Relaxed structures: R-3c CaCO3(0001) on P63/mmc MoSe2(0001)

4 cells of CaCO3(0001) on 9 of MoSe2(0001), with [2-1-10] along [11-20]; the film is strained by −0.8% and −0.8% in the plane and +1.3% along its normal. The learned potential PET-MAD placed the film on the substrate, for up to three pairs of terminations. DFT then relaxed up to 6 Å on each side of the interface, with the rest of the substrate held and the rest of the film rigid, and the same atoms of each slab alone.

The strained slab of R-3c CaCO3(0001) alone (28 C, 28 Ca and 84 O atoms), relaxed in r2SCAN+rVV10:
140
Lattice="9.9299 0 0 -4.9649 8.5995 0 0 0 33.6" pbc="T T F"
O 7.524 1.346 7.155
O 5.306 1.575 7.242
C 6.492 2.091 7.23
O 0.077 5.648 7.156
O -2.141 5.876 7.243
C -0.956 6.393 7.23
O 6.595 3.373 7.395
O -0.855 7.676 7.394
Ca -1.174 3.814 8.159
Ca 1.307 8.113 8.158
Ca 4.435 3.424 8.382
Ca -3.014 7.725 8.383
O 0.418 0.665 9.255
O 2.901 4.964 9.255
C 9.079 0.766 9.507
O 0.883 4.023 9.524
C 1.633 5.066 9.507
O 3.364 8.322 9.524
O 3.377 1.818 9.629
O 5.86 6.118 9.629
O 8.602 1.933 9.784
O 1.155 6.232 9.785
C 4.021 0.733 9.889
O 5.302 0.723 9.939
O -2.146 5.023 9.94
C 6.504 5.033 9.889
O 5.84 3.951 10.076
O -1.607 8.251 10.076
Ca 1.433 2.155 10.954
Ca 3.915 6.455 10.954
Ca 6.671 2.11 11.205
Ca -0.776 6.41 11.206
O 2.746 3.587 12.322
O 5.229 7.887 12.322
O 2.136 0.469 12.54
O 4.715 2.534 12.519
C 4.032 3.626 12.457
O 4.619 4.769 12.539
O -2.732 6.834 12.519
C -3.415 7.926 12.458
O 7.172 0.387 12.607
O -0.212 2.467 12.553
C -0.885 3.557 12.604
O -0.276 4.686 12.607
O 2.27 6.767 12.554
C 1.598 7.856 12.604
O 7.766 3.516 12.655
O 0.318 7.816 12.655
Ca 4.077 0.715 13.927
Ca 9.042 0.715 13.927
Ca 1.595 5.015 13.927
Ca 6.56 5.015 13.927
O 0.872 1.082 15.378
O 5.837 1.082 15.378
O 2.88 2.049 15.384
O 7.845 2.049 15.384
C 1.598 2.146 15.381
C 6.562 2.146 15.381
O 1.038 3.306 15.382
O 6.003 3.306 15.382
O -1.61 5.382 15.378
O 3.355 5.382 15.378
O 0.398 6.348 15.384
O 5.363 6.348 15.384
C -0.885 6.445 15.381
C 4.08 6.445 15.381
O -1.444 7.606 15.382
O 3.52 7.606 15.382
Ca -0.887 3.581 16.764
Ca 4.078 3.581 16.764
Ca -3.369 7.881 16.764
Ca 1.596 7.881 16.764
C 4.08 0.713 18.141
C 9.045 0.713 18.141
O 2.797 0.817 18.139
O 7.761 0.817 18.139
O -0.152 1.77 18.13
O 4.813 1.77 18.13
O 2.147 3.85 18.136
O 7.112 3.85 18.136
C 1.597 5.012 18.141
C 6.562 5.012 18.141
O 0.314 5.117 18.139
O 5.279 5.117 18.139
O -2.634 6.07 18.13
O 2.331 6.07 18.13
O -0.336 8.15 18.136
O 4.629 8.15 18.136
Ca 1.595 2.148 19.594
Ca 6.56 2.148 19.594
Ca -0.888 6.448 19.594
Ca 4.077 6.448 19.594
O 1.038 0.439 21.049
O 6.003 0.439 21.049
O 3.355 2.516 21.045
O 8.32 2.516 21.045
C -0.885 3.579 21.048
C 4.08 3.579 21.048
O -1.444 4.739 21.049
O 3.521 4.739 21.049
O 0.872 6.815 21.045
O 5.837 6.815 21.045
C -3.367 7.878 21.048
C 1.598 7.878 21.048
O 0.398 3.482 21.051
O 5.363 3.482 21.051
O -2.085 7.782 21.051
O 2.88 7.782 21.051
Ca 3.968 0.744 22.368
Ca 6.451 5.043 22.368
Ca 9.159 0.693 22.532
Ca 1.711 4.993 22.532
O 7.211 3.209 23.537
O -0.237 7.509 23.537
O 5.315 2.061 23.695
C 6.595 2.098 23.695
O -2.132 6.361 23.695
C -0.853 6.398 23.695
O 2.092 0.957 23.851
O 7.279 1.024 23.886
O -0.168 5.324 23.886
O 4.574 5.257 23.851
C 1.558 2.116 24.034
O 2.272 3.182 24.02
C 4.04 6.416 24.034
O 4.754 7.482 24.02
O 0.27 2.186 24.199
O 2.753 6.485 24.199
Ca -1.245 3.738 25.164
Ca 1.238 8.038 25.164
Ca 4.422 3.389 25.424
Ca -3.025 7.689 25.424
O 6.553 3.859 26.224
O -0.894 8.159 26.224
C 4.247 0.833 26.395
O 5.457 1.28 26.378
C 6.729 5.132 26.395
O -1.991 5.58 26.378
O 3.254 1.631 26.473
O 5.737 5.93 26.473

The interface (28 C, 28 Ca, 36 Mo, 84 O and 72 Se atoms), relaxed in r2SCAN+rVV10:
248
Lattice="9.9299 0 0 -4.9649 8.5995 0 0 0 57.6" pbc="T T F"
Se 1.66 0.955 6.706
Se 4.97 0.955 6.706
Se 8.28 0.955 6.706
Se 0.005 3.822 6.706
Se 3.315 3.822 6.706
Se 6.625 3.822 6.706
Se -1.65 6.688 6.706
Se 1.66 6.688 6.706
Se 4.97 6.688 6.706
Mo 0.003 1.91 8.361
Mo 3.313 1.91 8.361
Mo 6.623 1.91 8.361
Mo -1.652 4.777 8.361
Mo 1.658 4.777 8.361
Mo 4.968 4.777 8.361
Mo -3.307 7.643 8.361
Mo 0.003 7.643 8.361
Mo 3.313 7.643 8.361
Se 1.657 0.954 10.01
Se 4.967 0.954 10.01
Se 8.277 0.954 10.01
Se 0.002 3.82 10.01
Se 3.312 3.82 10.01
Se 6.622 3.82 10.01
Se -1.653 6.687 10.01
Se 1.657 6.687 10.01
Se 4.967 6.687 10.01
Se 0 1.911 13.295
Se 3.31 1.911 13.295
Se 6.62 1.911 13.295
Se -1.655 4.777 13.295
Se 1.655 4.777 13.295
Se 4.965 4.777 13.295
Se -3.31 7.644 13.295
Se 0 7.644 13.295
Se 3.31 7.644 13.295
Mo 1.655 0.956 14.954
Mo 4.965 0.956 14.954
Mo 8.275 0.956 14.954
Mo 0 3.822 14.954
Mo 3.31 3.822 14.954
Mo 6.62 3.822 14.954
Mo -1.655 6.689 14.954
Mo 1.655 6.689 14.954
Mo 4.965 6.689 14.954
Se 0 1.911 16.613
Se 3.31 1.911 16.613
Se 6.62 1.911 16.613
Se -1.655 4.777 16.613
Se 1.655 4.777 16.613
Se 4.965 4.777 16.613
Se -3.31 7.644 16.613
Se 0 7.644 16.613
Se 3.31 7.644 16.613
Se 1.655 0.956 19.858
Se 4.965 0.956 19.858
Se 8.275 0.956 19.858
Se 0 3.822 19.858
Se 3.31 3.822 19.858
Se 6.62 3.822 19.858
Se -1.655 6.689 19.858
Se 1.655 6.689 19.858
Se 4.965 6.689 19.858
Mo 0 1.911 21.517
Mo 3.31 1.911 21.517
Mo 6.62 1.911 21.517
Mo -1.655 4.777 21.517
Mo 1.655 4.777 21.517
Mo 4.965 4.777 21.517
Mo -3.31 7.644 21.517
Mo 0 7.644 21.517
Mo 3.31 7.644 21.517
Se 1.655 0.956 23.176
Se 4.965 0.956 23.176
Se 8.275 0.956 23.176
Se 0 3.822 23.176
Se 3.31 3.822 23.176
Se 6.62 3.822 23.176
Se -1.655 6.689 23.176
Se 1.655 6.689 23.176
Se 4.965 6.689 23.176
Se -0.017 1.889 26.429
Se 3.28 1.889 26.421
Se 6.607 1.884 26.419
Se -1.669 4.754 26.413
Se 1.63 4.756 26.423
Se 4.935 4.761 26.408
Se -3.339 7.63 26.422
Se -0.011 7.621 26.408
Se 3.293 7.623 26.423
Mo 1.631 0.938 28.09
Mo 4.939 0.929 28.063
Mo 8.268 0.926 28.085
Mo -0.018 3.797 28.087
Mo 3.287 3.805 28.073
Mo 6.589 3.81 28.059
Mo -1.671 6.672 28.057
Mo 1.64 6.667 28.079
Mo 4.938 6.66 28.082
Se 3.292 1.898 29.733
Se 6.6 1.897 29.704
Se 4.938 4.749 29.73
Se -1.687 4.765 29.717
Se 1.637 4.759 29.748
Se -3.33 7.615 29.722
Se -0.018 7.619 29.718
Se -0.021 1.891 29.758
Se 3.292 7.615 29.753
O 5.051 6.253 32.377
Ca 5.167 1.844 32.46
Ca -2.59 6.259 32.568
O 6.195 3.967 32.835
O -1.213 8.539 32.788
O 7.417 2.129 33.023
C 7.364 3.405 32.964
O -1.54 4.149 32.967
C 4.936 7.361 33.043
C -0.164 7.782 32.981
O -3.986 8.163 33
O 0.982 8.335 33
O -0.344 6.53 33.084
O 3.446 2.887 33.302
C 2.274 3.474 33.34
O 1.222 2.764 33.412
O 2.234 4.745 33.401
O 3.929 7.526 33.785
Ca 4.429 4.973 34.307
Ca 2.197 0.854 34.435
Ca 0.099 4.733 34.454
Ca 7.499 0.467 34.606
O 5.407 1.014 35.628
O 5.995 6.319 35.605
O -1.943 5.313 35.727
C -2.646 6.389 35.704
O -2.073 7.545 35.746
C 4.748 2.109 35.828
O 5.342 3.246 35.786
O 0.358 0.951 35.874
O 8.409 2.128 35.931
O 3.48 2.027 36.036
C -0.24 2.083 35.988
O 0.978 6.25 35.979
O 0.427 3.165 36.127
O 3.036 5.39 36.109
C 2.243 6.403 36.129
O 2.71 7.58 36.32
Ca -0.189 7.873 37.239
Ca 7.234 3.603 37.254
Ca 4.825 7.76 37.27
Ca 2.317 3.552 37.367
O 3.58 0.589 38.761
O 8.545 0.589 38.761
C 2.297 0.686 38.758
C 7.262 0.686 38.758
O 1.738 1.846 38.759
O 6.703 1.846 38.759
O -0.91 3.922 38.755
O 4.054 3.922 38.755
O 1.098 4.889 38.761
O 6.063 4.889 38.761
C -0.185 4.986 38.758
C 4.78 4.986 38.758
O -0.745 6.146 38.759
O 4.22 6.146 38.759
O -3.393 8.222 38.755
O 1.572 8.222 38.755
Ca -0.187 2.122 40.141
Ca 4.778 2.122 40.141
Ca -2.67 6.421 40.141
Ca 2.295 6.421 40.141
O 0.548 0.311 41.507
O 5.513 0.311 41.507
O 2.846 2.39 41.513
O 7.811 2.39 41.513
C 2.297 3.553 41.518
C 7.262 3.553 41.518
O 1.014 3.658 41.516
O 5.979 3.658 41.516
O -1.935 4.61 41.507
O 3.03 4.61 41.507
O 0.364 6.69 41.513
O 5.329 6.69 41.513
C -0.185 7.852 41.518
C 4.78 7.852 41.518
O -1.469 7.957 41.516
O 3.496 7.957 41.516
Ca 2.294 0.688 42.971
Ca 7.259 0.688 42.971
Ca -0.188 4.988 42.971
Ca 4.777 4.988 42.971
O 4.054 1.056 44.422
O 9.019 1.056 44.422
O 1.098 2.022 44.428
O 6.063 2.022 44.428
C -0.185 2.119 44.425
C 4.78 2.119 44.425
O -0.745 3.279 44.426
O 4.22 3.279 44.426
O 1.572 5.356 44.422
O 6.537 5.356 44.422
O -1.385 6.322 44.428
O 3.58 6.322 44.428
C -2.668 6.419 44.425
C 2.297 6.419 44.425
O -3.227 7.579 44.426
O 1.738 7.579 44.426
Ca 2.295 3.555 45.808
Ca 7.26 3.555 45.808
Ca -0.187 7.855 45.808
Ca 4.778 7.855 45.808
O 6.03 0.729 46.988
O -1.417 5.029 46.988
C 7.3 0.706 47.114
C -0.148 5.006 47.114
O 7.936 1.82 47.167
O 0.489 3.899 47.21
O 0.489 6.12 47.167
O 2.971 8.198 47.21
O 1.039 0.725 47.313
C 2.326 0.712 47.322
O 2.988 1.814 47.326
O 3.522 5.025 47.313
C 4.808 5.012 47.322
O 5.471 6.114 47.326
O 5.454 3.892 47.366
O -1.993 8.192 47.366
Ca 5.059 1.953 48.709
Ca -0.343 2.276 48.669
Ca -2.389 6.253 48.709
Ca 2.14 6.575 48.669
O -1.716 3.858 49.528
O 0.766 8.158 49.528
O 3.49 3.162 49.924
O -3.958 7.462 49.924
O 1.326 2.811 50.14
C 2.3 3.636 50.085
O 3.808 7.11 50.14
C 4.783 7.936 50.085
C 7.145 3.994 50.201
C -0.302 8.294 50.201
O -0.311 0.591 50.254
O 6.23 3.102 50.272
O 2.171 4.891 50.254
O -1.218 7.402 50.272
Ca 2.168 0.689 50.613
Ca 4.651 4.989 50.613
O 4.41 0.847 50.737
O 6.892 5.147 50.737

The strained slab of R-3c CaCO3(0001) alone (28 C, 28 Ca and 84 O atoms), relaxed in r2SCAN+rVV10:
140
Lattice="9.9299 0 0 -4.9649 8.5995 0 0 0 33.6" pbc="T T F"
O 6.425 3.797 7.212
O -0.914 8.22 7.186
Ca 5.048 1.812 7.603
Ca -2.543 6.178 7.614
C 7.214 3.406 8.166
C -0.231 7.737 8.177
O 5.223 6.194 8.442
O -1.826 4.206 8.61
O -0.498 6.566 8.613
O -3.528 8.041 8.581
O 7.039 2.231 8.653
O 0.669 8.48 8.716
O 3.474 2.775 8.847
C 5.25 7.46 8.765
C 2.323 3.407 9.021
O 1.253 2.73 9.143
O 2.326 4.674 9.15
O 4.25 8.059 9.223
Ca -0.023 4.767 10.058
Ca 7.383 0.499 10.153
Ca 2.181 0.833 10.22
Ca 4.476 4.9 10.17
O 5.446 3.203 11.431
O 5.954 6.315 11.433
O 5.454 0.975 11.517
C 4.816 2.083 11.535
O -1.971 5.324 11.459
C -2.684 6.391 11.452
O -2.117 7.553 11.48
O 8.426 1.994 11.587
O 3.53 2.087 11.644
O 0.979 6.248 11.589
O 0.499 1.033 11.728
C -0.231 2.093 11.704
C 2.247 6.363 11.733
O 0.313 3.25 11.796
O 2.995 5.319 11.833
O 2.788 7.524 11.78
Ca 7.274 3.542 12.927
Ca -0.209 7.791 12.933
Ca 2.276 3.477 13.046
Ca 4.792 7.755 12.975
O 3.578 0.527 14.443
O 8.543 0.527 14.443
C 2.295 0.624 14.439
C 7.26 0.624 14.439
O 1.736 1.784 14.441
O 6.701 1.784 14.441
O -0.913 3.86 14.436
O 4.052 3.86 14.436
O 1.095 4.827 14.443
O 6.061 4.827 14.443
C -0.187 4.923 14.439
C 4.778 4.923 14.439
O -0.747 6.084 14.441
O 4.218 6.084 14.441
O -3.395 8.16 14.436
O 1.57 8.16 14.436
Ca -0.189 2.06 15.822
Ca 4.776 2.06 15.822
Ca -2.672 6.359 15.822
Ca 2.293 6.359 15.822
O 0.546 0.249 17.189
O 5.511 0.249 17.189
O 2.844 2.328 17.194
O 7.809 2.328 17.194
C 2.295 3.491 17.2
C 7.26 3.491 17.2
O 1.012 3.595 17.197
O 5.977 3.595 17.197
O -1.937 4.548 17.189
O 3.028 4.548 17.189
O 0.362 6.628 17.194
O 5.327 6.628 17.194
C -0.187 7.79 17.2
C 4.777 7.79 17.2
O -1.471 7.895 17.197
O 3.494 7.895 17.197
Ca 2.292 0.626 18.653
Ca 7.257 0.626 18.653
Ca -0.19 4.926 18.653
Ca 4.775 4.926 18.653
O 4.052 0.994 20.103
O 9.017 0.994 20.103
O 1.095 1.96 20.109
O 6.06 1.96 20.109
C -0.187 2.057 20.106
C 4.778 2.057 20.106
O -0.747 3.217 20.108
O 4.218 3.217 20.108
O 1.57 5.294 20.103
O 6.535 5.294 20.103
O -1.387 6.26 20.109
O 3.578 6.26 20.109
C -2.67 6.357 20.106
C 2.295 6.357 20.106
O -3.229 7.517 20.108
O 1.736 7.517 20.108
Ca 2.293 3.493 21.489
Ca 7.258 3.493 21.489
Ca -0.189 7.793 21.489
Ca 4.776 7.793 21.489
O 6.028 0.667 22.669
O -1.419 4.967 22.669
C 7.298 0.644 22.795
O 7.934 1.758 22.848
C -0.15 4.944 22.795
O 0.487 6.058 22.848
O 0.487 3.837 22.891
O 2.969 8.136 22.891
O 1.037 0.663 22.994
C 2.324 0.65 23.004
O 2.986 1.752 23.007
O 5.452 3.83 23.048
C 4.806 4.95 23.004
O 3.52 4.962 22.994
O 5.469 6.052 23.007
O -1.995 8.13 23.048
Ca 5.056 1.891 24.391
Ca -0.345 2.213 24.351
Ca -2.391 6.191 24.391
Ca 2.137 6.513 24.351
O -1.718 3.796 25.209
O 0.764 8.096 25.209
O 3.487 3.1 25.606
O -3.96 7.4 25.606
O 1.323 2.748 25.822
C 2.298 3.574 25.766
O 3.806 7.048 25.822
C 4.781 7.874 25.766
O 9.617 0.529 25.936
C 7.143 3.932 25.883
O 2.169 4.829 25.936
C -0.304 8.232 25.883
O 6.227 3.04 25.953
O -1.22 7.34 25.953
Ca 2.166 0.627 26.294
Ca 4.649 4.927 26.294
O 4.408 0.785 26.418
O 6.89 5.085 26.418
